Relaxed structures: amorphous Ta51Ti36Si13 oxide

A learned potential made each cell by melting and quenching, and DFT then relaxed it at 0 K.

A cell of the glass, with its volume free (O70Si4Ta16Ti11), relaxed in r2SCAN+rVV10:
101
Lattice="10.967 0 0 0 10.967 0 0 0 10.967" pbc="T T T"
O 2.191 4.679 0.001
O 10.379 6.899 0.005
O 1.934 7.274 0.003
Ta 4.175 4.193 0.091
O 0.833 0.492 0.24
O 4.141 6.18 0.192
O 3.437 2.461 0.307
O 6.12 4.371 0.413
O 8.433 2.915 0.739
O 8.397 8.02 0.941
Ti 6.628 8.538 1.105
O 9.267 0.271 1.17
Ta 7.506 1.07 1.203
O 6.768 10.27 1.225
O 3.317 0.171 1.419
O 8.95 5.178 1.49
O 0.696 5.753 1.541
Ta 2.577 6.222 1.622
O 5.731 1.646 1.842
O 3.625 7.983 1.805
Ta 10.011 6.907 1.962
O 3.626 4.606 2.136
O 0.133 8.432 2.367
Ta 9.158 3.471 2.549
O 10.888 2.942 2.66
Ta 4.205 1.142 2.801
O 6.089 8.282 2.872
O 8.08 1.903 2.955
O 2.46 2.11 3.056
O 0.524 10.921 3.234
O 8.661 7.276 3.421
O 2.26 6.584 3.494
Ta 4.095 8.699 3.556
Si 0.729 9.361 3.576
O 10.57 5.941 3.661
O 8.249 10.229 3.652
O 4.642 10.534 3.743
Ti 0.816 1.62 3.848
O 2.316 9.216 3.842
Ti 3.465 3.879 3.925
O 8.583 4.36 4.118
Ti 7.579 8.697 4.135
O 4.606 2.507 4.152
Ti 8.439 0.898 4.72
O 10.014 1.592 4.703
O 4.504 5.09 4.683
O 1.761 4.291 4.777
Ti 1.146 5.947 4.811
Ti 8.878 5.96 4.87
O 0.025 8.791 4.925
O 4.385 7.654 5.037
O 7.016 6.331 5.065
O 6.367 9.272 5.349
O 1.602 1.418 5.528
O 7.463 2.29 5.528
Ti 5.397 6.236 5.813
O 10.439 6.176 6.035
O 8.632 8.127 6.03
O 8.39 10.737 6.279
O 1.744 7.071 6.352
Ti 10.456 8.175 6.548
O 5.879 4.538 6.863
O 8.759 4.561 6.911
O 3.232 3.109 6.954
Ta 7.372 3.224 7.13
Ta 7.004 8.92 7.092
O 10.611 1.513 7.248
Ta 1.514 2.28 7.215
O 3.75 5.546 7.205
O 0.549 3.908 7.28
O 6.069 7.386 7.346
O 10.629 9.667 7.543
Si 4.45 3.978 7.586
O 5.506 2.46 7.727
Si 2.544 6.544 7.665
Ta 9.486 0.249 7.833
Ti 10.306 5.139 7.827
O 5.903 10.276 7.873
O 7.817 1.498 7.977
O 9.978 7.133 8.315
O 1.369 5.926 8.636
O 3.322 7.666 8.566
O 8.202 9.213 8.697
Ta 5.954 0.935 8.794
O 1.897 1.488 8.873
O 7.558 3.784 9.084
O 4.39 4.123 9.215
O 4.323 0.767 9.566
O 10.202 4.71 9.635
O 9.691 0.713 9.652
Ta 9.118 7.932 9.856
O 7.883 6.399 10.04
O 2.888 9.787 10.269
O 6.921 1.202 10.381
Ti 0.76 5.652 10.407
Ta 3.614 8.087 10.372
O 10.237 9.358 10.5
Ta 2.658 0.737 10.648
O 5.497 8.415 10.648
Ta 7.849 4.59 10.681
Si 10.301 10.918 10.94

A cell of the glass, with its volume free (O70Si4Ta16Ti11), relaxed in r2SCAN+rVV10:
101
Lattice="10.8581 0 0 0 10.8581 0 0 0 10.8581" pbc="T T T"
O 3.268 0.272 0.316
Ti 0.272 5.795 0.255
O 5.478 2.602 0.373
O 8.065 3.238 0.419
O 4.394 5.478 0.373
O 0.001 3.822 0.453
Ta 8.755 9.434 0.475
O 10.581 9.853 0.61
O 5.077 7.988 0.68
Ti 3.835 2.031 0.902
O 5.655 10.457 0.969
O 1.146 1.125 1.115
O 1.765 5.824 1.191
O 7.984 7.891 1.225
O 9.898 6.362 1.373
O 2.577 3.297 1.67
Ta 3.427 5.199 1.952
Ta 0.703 2.654 2.088
O 9.723 2.163 2.251
Si 5.192 7.731 2.334
O 8.063 10.305 2.299
O 4.513 1.362 2.52
O 4.817 3.986 2.618
Ta 8.383 6.578 2.645
O 8.323 4.627 2.742
O 3.886 6.876 2.715
O 6.45 6.814 2.825
Ta 6.143 10.785 2.751
O 6.915 1.902 2.874
O 0.298 4.329 3.036
O 5.103 9.166 3.052
Ta 8.517 2.878 3.552
O 9.272 7.843 3.749
O 1.234 1.843 3.768
Ta 5.287 2.736 3.94
O 2.579 5.041 3.888
O 10.847 9.949 4.078
Ti 8.894 10.101 4.129
Si 1.006 4.994 4.292
O 5.538 0.697 4.52
O 8.846 0.943 4.469
O 7.051 9.619 4.524
Ta 1.121 0.323 4.828
O 6.954 3.442 4.791
O 0.267 6.342 4.812
O 8.115 6.085 4.862
O 9.634 3.479 4.972
O 4.935 4.651 5.041
O 2.832 10.514 5.074
O 3.907 2.353 5.235
Ti 6.599 5.239 5.562
O 1.236 4.125 5.683
Ta 9.635 7.123 5.717
Ti 3.237 4.533 5.778
O 8.926 9.039 5.882
Ta 4.419 0.38 6.044
O 5.841 7.064 6.098
Ti 6.869 8.682 6.132
O 3.198 6.291 6.211
O 4.911 9.334 6.425
O 0.495 0.791 6.503
Ti 10.35 3.774 6.62
O 6.03 0.904 6.991
O 9.666 5.437 7.032
O 7.004 4.769 7.237
O 8.198 7.283 7.237
O 10.665 7.953 7.248
Ta 4.185 7.532 7.256
O 9.336 2.516 7.379
O 3.359 3.853 7.449
O 3.372 1.005 7.516
O 2.489 8.378 7.563
O 7.138 9.397 7.799
O 8.863 0.139 7.941
O 0.765 3.009 8.013
Ti 9.172 9.052 8.019
Ta 10.493 1.195 8.249
Ta 2.579 2.464 8.43
O 4.608 6.011 8.364
Ta 8 5.698 8.524
Ta 6.938 0.443 8.575
Ti 1.104 8.329 8.682
O 0.07 9.964 8.757
O 6.993 2.239 9.141
O 4.62 8.239 9.136
O 1.38 1.012 9.288
O 5.242 10.743 9.306
O 7.04 7.006 9.463
O 9.345 4.745 9.593
O 0.751 6.839 9.658
O 9.115 8.393 9.672
O 6.564 4.733 9.798
O 9.827 1.929 9.9
Ti 5.318 6.49 9.955
O 3.217 2.819 10.079
O 2.341 9.172 10.166
O 7.762 10.604 10.305
Si 6.685 3.224 10.398
Si 9.486 3.37 10.525
Ta 4.395 9.638 10.539
Ti 1.285 10.661 10.691

A cell of the glass, with its volume free (O70Si4Ta16Ti11), relaxed in r2SCAN+rVV10:
101
Lattice="10.994 0 0 0 10.994 0 0 0 10.994" pbc="T T T"
O 1.959 8.232 0.054
O 0.392 3.472 0.303
O 4.048 5.336 0.251
O 8.723 9.607 0.585
O 2.001 1.118 0.655
Ta 5.434 6.971 0.727
Ti 1.842 10.046 0.715
Ti 0.373 7.346 0.812
Si 8.974 2.16 0.909
O 10.386 1.372 1.3
O 4.776 0.733 1.363
O 6.523 5.501 1.416
O 9.781 6.51 1.448
O 8.938 3.665 1.492
O 5.27 8.712 1.506
Ti 9.969 10.422 1.506
O 1.453 6.032 1.555
O 8.004 1.128 1.696
O 2.675 3.344 1.691
O 0.247 9.031 1.737
Ti 1.07 2.433 1.857
Ta 3.043 5.194 2.24
O 4.242 6.636 2.326
O 2.755 10.098 2.39
Ti 4.823 10.174 2.354
Ta 9.854 5.029 2.532
Ti 6.514 4.544 2.926
O 0.251 3.739 3.038
O 6.65 2.757 3.067
O 4.644 4.152 3.147
O 6.471 10.54 3.167
O 1.236 1.189 3.284
O 9.416 10.483 3.257
Ti 7.791 1.061 3.553
O 8.275 4.962 3.632
O 2.36 5.093 4.025
O 10.686 6.01 4.001
O 3.644 1.53 4.069
O 4.277 9.992 4.233
Ta 2.313 10.907 4.153
O 9.187 1.923 4.388
Ta 4.978 2.691 4.458
O 0.738 9.834 4.499
O 6.325 1.405 4.912
Ta 0.764 4.79 4.993
O 6.258 4.759 4.988
O 8.148 6.985 5.123
Ta 6.036 10.296 5.122
Ta 9.934 10.162 5.152
O 7.994 10.685 5.211
O 9.775 4.209 5.598
O 0.901 2.966 5.66
Ta 8.107 5.235 5.656
O 6.393 8.606 5.736
Ti 10.208 2.32 5.873
O 2.539 10.964 6.091
O 4.487 3.341 6.176
O 10.511 0.486 6.329
O 2.445 8.343 6.264
O 9.489 8.787 6.334
O 1.312 5.901 6.423
O 5.217 0.042 6.641
O 3.911 6.103 6.6
Ta 5.322 4.906 6.95
Ta 7.832 7.916 6.916
Si 2.509 6.87 6.951
O 9.222 6.121 7.141
O 6.654 6.336 7.063
Si 2.507 9.74 7.131
O 7.196 3.939 7.165
O 9.365 2.443 7.58
O 6.933 9.35 8.036
O 3.816 9.554 8.153
O 1.255 9.832 8.176
O 6.73 1.451 8.439
O 2.42 7.129 8.541
Ta 5.564 10.927 8.482
Ta 7.977 2.868 8.648
O 0.073 4.645 8.738
O 4.928 4.602 8.79
O 8.502 7.651 8.819
O 0.474 1.631 9.03
Ta 9.658 5.91 8.977
Ti 10.926 10.866 8.997
O 9.225 10.301 9.074
O 4.168 1.014 9.165
O 8.367 4.682 9.494
Ti 0.905 3.276 9.643
Ti 3.172 8.422 9.632
O 2.797 3.337 9.856
Ta 7.798 9.152 9.959
O 10.718 7.029 10.129
O 4.623 7.556 10.07
Si 4.205 4.129 10.171
O 6.274 10.279 10.184
O 8.656 2.167 10.32
O 3.328 10.213 10.684
O 0.249 10.459 10.754
O 5.023 2.92 10.878
O 7.051 7.646 10.93
Ta 3.767 1.419 10.969

A cell of the glass, with its volume free (O72Si4Ta16Ti12), relaxed in r2SCAN+rVV10:
104
Lattice="11.0325 0 0 0 11.0325 0 0 0 11.0325" pbc="T T T"
O 2.139 10.064 0.124
O 6.488 0.793 0.294
Ta 2.457 6.371 0.289
Ta 5.084 8.267 0.304
Ti 8.417 9.063 0.339
Ta 2.23 0.879 0.375
O 9.439 7.549 0.556
O 1.998 2.941 0.828
O 4.026 1.375 1.218
O 10.178 3.727 1.156
Ta 10.227 5.956 1.16
O 4.991 9.938 1.248
O 3.299 7.894 1.295
Si 5.378 0.468 1.43
O 5.66 4.55 1.436
O 8.306 5.27 1.427
O 0.975 7.241 1.367
Ti 3.816 3.591 1.589
O 5.999 7.266 1.637
O 2.954 5.129 1.675
O 8.154 9.928 1.93
O 1.577 0.717 2.201
Ta 6.838 5.901 2.591
O 5.997 0.905 2.833
Ta 2.005 8.192 2.796
O 10.344 5.871 2.949
Ti 9.075 3.86 3.009
O 7.594 2.845 3.328
O 3.771 3.161 3.34
O 7.838 7.522 3.266
O 0.612 9.355 3.271
O 3.179 9.731 3.433
Ti 7.723 9.429 3.616
O 5.455 5.738 3.849
Ta 1.503 10.997 3.89
O 10.221 3.045 4.031
O 8.186 5.212 4.03
O 2.055 6.92 4.036
O 5.997 9.418 4.199
Ta 6.56 1.682 4.504
O 7.874 0.251 4.712
O 10.902 0.459 4.665
Ti 9.124 6.862 4.659
O 9.156 9.016 4.736
O 2.078 1.663 4.793
O 1.381 4.031 5.012
O 4.965 0.701 5.113
Ta 3.128 3.302 5.117
Ta 4.413 9.87 5.143
O 5.4 3.31 5.258
Ti 4.774 6.269 5.406
O 10.716 6.521 5.418
O 4.274 7.954 5.414
Ti 0.224 2.35 5.452
O 3.315 5.258 5.629
O 2.287 10.164 5.607
Ti 9.395 10.635 5.832
Ti 1.381 6.15 5.869
O 8.115 6.827 6.108
O 9.71 1.463 6.442
O 7.331 2.409 6.357
O 1.715 7.788 6.634
O 10.309 3.868 6.65
O 5.875 5.636 6.733
Si 1.483 9.372 6.8
O 10.919 9.733 6.849
O 3.673 3.007 6.986
Ti 5.913 3.686 7.008
O 4.701 9.923 7.019
O 1.109 2.419 7.127
O 8.538 10.151 7.285
Ta 8.897 2.888 7.479
O 1.196 5.269 7.462
O 7.714 4.43 7.726
Si 0.627 3.81 7.872
Ta 7.403 6.578 7.885
O 6.236 8.053 7.946
O 2.227 9.948 8.113
O 5.526 2.068 8.363
Si 5.401 9.397 8.368
O 8.932 7.549 8.495
Ti 9.674 9.218 8.491
O 4.969 4.414 8.667
O 8.531 1.641 8.905
Ta 3.623 2.888 8.909
O 6.332 10.613 8.893
O 10.438 3.548 9.042
O 1.819 3.598 9.216
O 0.216 8.887 9.384
Ta 6.804 1.308 9.545
Ti 1.962 9.021 9.615
O 4.37 8.969 9.586
O 3.206 1.24 9.718
O 6.995 5.991 9.706
O 2.222 7.205 9.668
O 9.032 10.053 10.026
O 6.845 3.195 10.29
Ta 5.824 4.73 10.469
O 0.498 1.37 10.645
O 4.133 3.58 10.688
O 4.433 6.376 10.748
O 6.815 8.606 10.668
Ta 0.396 3.26 10.825
O 0.726 5.283 11.013

A cell of the glass, with its volume free (O70Si4Ta16Ti11), relaxed in r2SCAN+rVV10:
101
Lattice="10.8514 0 0 0 10.8514 0 0 0 10.8514" pbc="T T T"
O 4.79 10.242 0.332
Ti 9.953 1.111 0.432
O 8.813 5.074 0.458
O 2.01 9.376 0.549
O 7.331 9.874 0.45
Ti 6.716 2.268 0.793
Si 2.868 2.975 0.836
O 4.067 4.07 0.904
O 6.702 4.002 1.026
Ta 7.052 5.94 0.981
O 8.413 1.789 1.072
O 3.316 1.623 1.583
Ta 0.719 5.812 1.687
Ti 6.052 9.639 1.725
O 1.767 3.785 1.796
O 2.504 6.313 1.818
O 10.549 10.845 1.769
O 6.387 7.84 1.922
Ta 0.773 9.3 1.91
O 5.833 1.445 2.115
O 0.053 7.525 2.086
Ti 3.772 5.015 2.414
O 5.364 5.783 2.404
O 7.972 6.052 2.721
O 7.154 10.15 3.021
O 10.639 2.351 3.146
O 10.592 4.947 3.143
O 4.431 10.273 3.133
Ta 4.296 1.328 3.242
O 1.973 9.446 3.314
O 4.463 3.504 3.477
Ti 1.156 3.442 3.708
Ta 6.368 6.931 3.798
O 2.424 1.839 3.898
O 2.268 5.033 4.146
O 4.803 7.921 4.119
Ti 8.787 5.105 4.227
O 8.505 0.973 4.324
O 10.033 9.438 4.259
O 7.661 8.072 4.509
Ta 8.125 9.99 4.635
Ti 9.86 2.025 4.725
O 6.716 5.244 4.672
Ta 3.405 9.133 4.689
O 5.693 1.834 4.822
O 8.862 3.524 4.978
O 2.4 7.514 5.021
O 3.91 0.349 5.341
Ta 5.039 3.829 5.334
O 0.853 3.031 5.436
O 4.267 5.598 5.549
Si 2.661 5.973 5.456
O 0.162 0.779 5.641
O 9.206 6.053 5.648
Ta 2.05 1.336 5.794
O 1.911 10.115 5.815
O 6.483 10.329 5.764
Ti 0.043 9.62 5.877
Si 5.439 0.677 5.991
O 3.579 2.954 6.01
O 4.263 8.852 6.443
O 9.065 10.151 6.416
O 10.593 7.962 6.63
O 6.405 3.486 6.655
O 1.974 5.727 6.912
O 7.096 7.368 6.898
Ta 8.987 7.174 7.185
Ti 5.526 8.104 7.464
O 5.196 1.112 7.56
O 2.11 1.621 7.657
O 7.735 1.251 7.785
Ti 9.271 0.322 8.023
O 10.251 1.828 8.019
O 0.233 10.088 8.056
O 4.811 6.654 8.205
Ta 6.567 2.692 8.331
O 9.434 5.956 8.525
O 8.659 8.747 8.476
O 0.574 4.169 8.678
Ti 1.605 5.848 8.705
O 5.857 9.395 8.774
Ta 0.996 2.238 9.046
O 5.297 4.056 8.963
O 1.502 7.698 8.988
O 3.06 10.268 9.024
O 8.084 3.554 9.146
Si 4.721 5.506 9.362
Ta 1.316 9.507 9.498
Ta 4.825 10.776 9.451
O 3.092 5.423 9.563
Ta 9.655 4.465 9.809
O 9.095 0.148 9.912
O 5.907 1.604 9.979
O 0.782 0.655 10.169
O 2.494 2.719 10.169
Ta 8.675 8.963 10.312
O 10.473 2.836 10.588
O 5.611 6.103 10.574
O 0.408 5.624 10.69
O 10.525 8.934 10.721
O 8.033 7.307 10.827

A cell of the glass, with its volume free (O70Si4Ta16Ti11), relaxed in r2SCAN+rVV10:
101
Lattice="11.246 0 0 0 11.246 0 0 0 11.246" pbc="T T T"
O 2.131 2.437 0.002
O 8.829 2.41 0.198
O 4.592 9.834 0.314
Ti 9.46 0.825 0.432
O 6.037 3.404 0.596
O 2.765 5.26 0.647
O 8.412 5.61 0.76
O 10.642 4.154 0.985
Ta 7.33 7.01 1.136
O 8.1 8.803 1.072
Ta 1.295 1.237 1.325
O 1.424 7.548 1.473
O 0.714 10.487 1.548
O 2.998 0.532 1.686
O 5.663 6.281 1.667
O 5.626 0.855 1.827
Ti 4.143 5.318 1.93
Ta 4.479 10.59 2.009
O 8.785 11.117 2.043
O 10.519 1.536 2.131
Ti 5.987 2.61 2.153
O 1.45 2.643 2.566
Ti 11.175 3.661 2.622
Ta 1.004 9.003 2.62
O 7.776 2.555 2.721
O 3.099 9.367 2.739
O 6.019 9.465 2.693
O 4.508 3.726 2.771
Ta 7.857 9.542 2.881
O 7.874 7.411 3.036
O 0.602 5.282 3.136
O 10.549 8.311 3.109
O 3.419 6.229 3.248
Ta 9.014 1.399 3.465
O 7.463 0.051 4.026
O 10.081 3.044 4.033
O 1.226 10.385 4.115
O 5.612 2.168 4.228
O 8.988 5.371 4.228
O 4.424 10.87 4.222
Ta 1.856 5.929 4.368
Ta 9.408 7.229 4.361
O 1.9 7.991 4.352
O 2.544 4.145 4.53
O 8.615 9.101 4.648
Ti 4.107 3.311 4.788
Ta 3.123 9.481 4.812
Ti 5.911 0.579 4.927
O 10.065 0.427 4.998
O 11.174 6.672 5.122
O 8.278 2.056 5.398
Ti 9.125 4.041 5.476
O 4.391 8.297 5.486
O 5.1 4.513 5.635
Ti 0.55 10.868 5.725
O 3.642 2.012 6.031
O 1.068 1.313 6.103
O 8.987 7.258 6.21
Si 9.111 0.947 6.271
O 1.783 5.736 6.316
O 2.429 10.402 6.338
O 7.661 4.44 6.41
O 10.511 4.594 6.533
O 10.7 9.63 6.55
Si 0.191 5.93 6.589
O 5.969 0.518 6.7
Si 6.132 4.627 6.897
Ti 5.464 7.827 6.937
O 6.935 8.809 6.966
Ta 8.887 9.03 6.983
O 8.419 10.927 6.96
Ta 2.509 1.32 7.397
O 9.895 1.748 7.416
O 5.96 6.165 7.376
O 11.241 6.893 7.825
O 5.785 3.551 8.024
O 4.487 8.327 8.346
O 2.357 2.921 8.423
O 3.857 0.426 8.462
Ti 5.658 0.372 8.508
O 0.992 0.581 8.548
O 9.364 8.409 8.733
Ta 10.691 1.427 9.137
Si 10.48 7.288 9.185
O 6.138 10.092 9.375
O 10.644 3.28 9.589
O 6.238 1.567 9.717
O 1.541 5.413 9.738
O 7.751 4.144 9.796
O 9.854 5.953 9.842
O 9.345 0.309 9.855
Ti 6.108 3.355 9.868
O 4.343 4.137 10.046
Ta 2.557 3.846 10.092
Ta 5.119 8.683 10.109
O 0.382 7.823 10.211
O 3.393 7.744 10.578
Ta 9.397 4.31 10.712
O 6.41 7.491 10.669
Ta 1.864 6.865 11.002
O 0.022 1.105 11.076
